Relaxed structures from a DFT study of an interstitial O2 molecule in amorphous In-Ga oxide (In:Ga = 3:1)

They can include metastable forms and reference structures, such as a clean host or a free molecule. Learned potentials proposed many of the starting structures, and made any amorphous part.

A periodic cell (Ga18In54O110, charge -2), relaxed in HSE06:
182
Lattice="13.2113 0 0 0 13.2113 0 0 0 13.2113" pbc="T T T"
In 5.198 2.714 0.015
In 6.273 7.635 0.15
O 12.373 11.467 0.224
O 1.73 12.209 0.18
O 11.718 1.09 0.364
O 3.309 3.772 0.452
O 9.601 3.641 0.569
O 12.095 8.737 0.566
In 8.511 9.972 0.622
In 7.795 0.454 0.698
In 5.443 11.157 0.774
O 1.123 1.751 0.87
O 7.675 6.057 0.866
O 12.14 5.568 1.035
O 1.576 7.06 0.986
In 3.293 8.31 1.211
In 2.752 0.431 1.282
In 0.789 10.666 1.28
In 10.852 12.365 1.318
O 5.866 4.065 1.438
O 7.334 11.7 1.519
O 4.997 7.06 1.773
O 7.537 8.466 1.806
O 10.148 7.14 1.898
O 4.819 9.642 1.928
O 6.581 1.588 1.959
Ga 12.894 1.726 2.026
Ga 0.306 6.283 2.012
O 4.399 12.485 2.101
O 9.26 0.198 2.178
Ga 2.821 3.633 2.17
O 1.034 4.172 2.191
In 10.718 4.657 2.231
O 9.805 10.563 2.242
Ga 8.439 6.727 2.444
Ga 5.148 5.419 2.488
O 11.479 2.774 2.642
In 11.243 8.938 2.555
O 2.258 9.854 2.583
O 12.082 0.12 2.782
O 3.471 1.972 2.753
In 7.24 3.372 2.953
O 12.787 10.433 3.037
O 8.846 4.846 3.114
O 1.776 12.781 3.109
O 3.5 5.003 3.189
O 12.905 7.578 3.205
Ga 8.507 11.808 3.304
In 5.451 0.598 3.407
O 0.78 4.972 3.391
In 6.165 8.926 3.353
In 3.324 11.349 3.718
In 10.447 1.188 3.85
O 0.532 2.045 3.782
O 6.272 4.998 3.871
In 1.007 9.081 4.12
O 8.628 2.335 4.198
O 8.064 7.338 4.171
In 13.208 12.197 4.157
O 11.296 5.124 4.342
O 7.091 12.722 4.317
In 2.325 1.296 4.386
O 7.835 10.118 4.443
O 9.876 12.381 4.445
O 2.6 7.803 4.534
O 10.67 8.585 4.532
In 12.725 3.586 4.687
O 4.907 10.356 4.698
O 5.91 2.208 4.76
O 5.517 7.641 4.806
O 3.973 13.173 4.843
In 2.509 5.713 4.922
Ga 8.95 8.7 5.046
In 12.028 7.032 5.128
O 1.527 11.011 5.17
In 9.576 4.011 5.26
O 11.071 2.509 5.418
In 6.809 6.199 5.498
O 3 3.666 5.57
In 7.588 1.21 5.743
Ga 4.816 3.237 5.814
O 12.243 13.037 5.755
O 0.601 5.948 5.939
O 0.04 8.623 5.885
In 4.109 8.632 5.855
In 6.596 11.154 5.931
O 1.926 1.215 6.404
O 8.655 5.534 6.416
In 10.36 12.168 6.403
O 5.774 4.592 6.539
O 0.265 3.518 6.727
O 3.306 6.619 6.746
O 9.193 0.534 6.875
O 8.435 2.882 6.946
O 8.958 8.369 6.878
O 6.177 13.059 6.912
In 4.027 0.166 6.972
O 11.332 6.209 6.957
In 1.41 7.706 7.132
In 12.945 1.154 7.183
Ga 2.092 2.981 7.218
O 4.36 2.166 7.301
O 5.575 9.717 7.28
In 1.359 10.877 7.264
O 2.839 9.236 7.384
Ga 12.821 5.187 7.53
O 8.167 11.184 7.459
O 6.358 6.838 7.631
Ga 9.742 6.83 7.646
O 11.141 10.953 7.749
O 3.223 11.733 7.778
In 4.596 5.64 8.002
In 7.677 4.454 8.062
Ga 9.607 1.818 8.216
O 0.491 12.592 8.27
Ga 6.461 8.47 8.364
O 11.434 1.779 8.478
O 2.956 4.154 8.502
O 0.254 9.572 8.499
In 9.542 9.846 8.485
O 0.6 6.486 8.637
O 1.085 2.005 8.675
Ga 4.131 10.341 8.691
In 7.185 12.646 8.774
O 12.032 4.513 9.085
O 8.92 5.919 9.098
O 10.491 7.949 9.144
O 5.936 4.302 9.158
In 4.47 2.648 9.351
O 8.821 0.642 9.507
O 8.876 3.235 9.513
O 7.832 8.983 9.536
In 12.474 11.259 9.546
O 5.355 11.612 9.505
Ga 1.58 0.391 9.643
O 3.399 0.803 9.746
O 6.101 1.264 9.736
In 12.555 8.024 9.671
O 5.231 8.805 9.733
In 12.838 2.798 10.043
In 2.015 5.519 10.031
O 4.085 6.282 10.003
In 10.319 4.603 10.214
O 3.059 9.793 10.173
O 10.394 10.603 10.282
In 8.757 7.449 10.705
O 7.658 11.897 10.748
O 1.173 12.09 10.698
Ga 3.702 8.078 10.778
In 6.389 10.277 10.812
O 11.727 12.816 10.836
In 7.722 1.999 10.877
O 1.938 7.37 10.949
In 5.67 5.165 11.032
In 9.667 12.517 10.978
In 4.888 0.104 11.115
O 1.141 4.048 11.064
O 12.884 9.582 11.108
O 0.843 1.425 11.194
O 4.403 3.495 11.296
O 11.237 3.117 11.381
O 6.87 6.766 11.503
O 12.285 6.924 11.486
In 2.51 10.967 11.75
O 9.593 5.747 11.852
O 7.149 3.804 11.985
In 11.194 10.032 12.198
O 4.558 11.534 12.169
O 9.114 1.15 12.336
In 2.153 2.731 12.29
In 13.178 13.138 12.325
O 6.383 1.046 12.439
O 9.564 8.55 12.4
In 0.64 7.966 12.454
O 4.332 8.039 12.528
O 3.683 1.2 12.732
Ga 10.532 2.294 12.838
O 6.71 9.706 12.757
O 9.707 11.489 12.903
Ga 8.358 4.788 12.969
In 10.942 6.952 13.112
O 1.917 9.507 13.121
